Relaxed point defects in LaBi5O9 (Cm)

Each is one defect in a periodic cell, named by the atoms that it adds and removes. Nearby atoms may have rearranged, and its site needn't be the most stable one. Unless it was free, the lattice is the bulk crystal's, which may come from another functional.

One La vacancy (Bi20La3O36, net moment 1 μB), relaxed in r2SCAN+rVV10:
59
Lattice="-0.9937 -7.9224 6.7731 0.9937 -7.9224 -6.7731 7.2491 9.903 13.5973" pbc="T T T"
O 1.424 -7.801 -3.892
O 1.036 -2.311 -1.355
O 1.173 -5.973 -1.121
O 1.077 -9.87 -0.874
Bi 3.257 -5.929 -0.945
La 0.112 -7.972 0.29
O 2.681 -7.934 0.67
O 2.36 -3.611 0.829
O 1.013 -9.45 2.353
O 1.087 -6.483 2.479
O 0.167 -3.945 2.506
O 0.425 -12.18 2.665
O 3.968 -6.086 2.699
Bi 2.579 -7.903 2.751
Bi 2.504 -0.032 2.808
Bi 2.232 -4.208 2.866
O 5.681 -0.336 3.232
O 2.644 2.075 3.548
O 2.121 -2.231 3.817
Bi 5.305 -2.261 4.216
O 2.749 -11.514 4.992
O 2.779 0.004 5.072
O -0.092 -5.734 5.395
O 4.585 -4.528 5.421
Bi 1.903 -5.993 6.014
Bi 2.143 -1.831 6.016
Bi 1.916 -10.014 6.218
O 5.493 -1.674 6.244
O 5.444 2.034 6.445
O 1.654 -7.561 7.29
O 1.456 -4.396 7.285
Bi 4.783 -3.972 7.537
Bi 5.06 0.167 7.5
Bi 4.983 3.809 7.539
Bi 4.773 -8.058 7.569
O 7.05 -0.137 7.923
O 4.472 -6 8.25
Bi 1.48 -3.853 9.526
O 5.21 0.266 9.797
O 5.185 3.485 9.804
O 4.72 -3.828 10.069
Bi 7.479 -0.004 10.189
Bi 7.451 3.848 10.232
Bi 4.561 -6.033 10.602
Bi 4.324 -1.875 11.043
Bi 4.442 1.887 10.97
O 6.388 5.507 11.239
O 6.396 -1.733 11.258
O 6.381 1.968 11.69
O 3.639 0.391 12.19
O 4.522 -2.353 13.078
La 7.149 -2.025 13.618
La 7.058 5.92 13.598
O 5.859 0.022 14.45
O 5.864 3.843 14.372
O 5.957 -3.721 14.848
Bi 6.463 -0.221 16.934
Bi 6.334 4.072 16.991
O 5.67 1.861 17.216
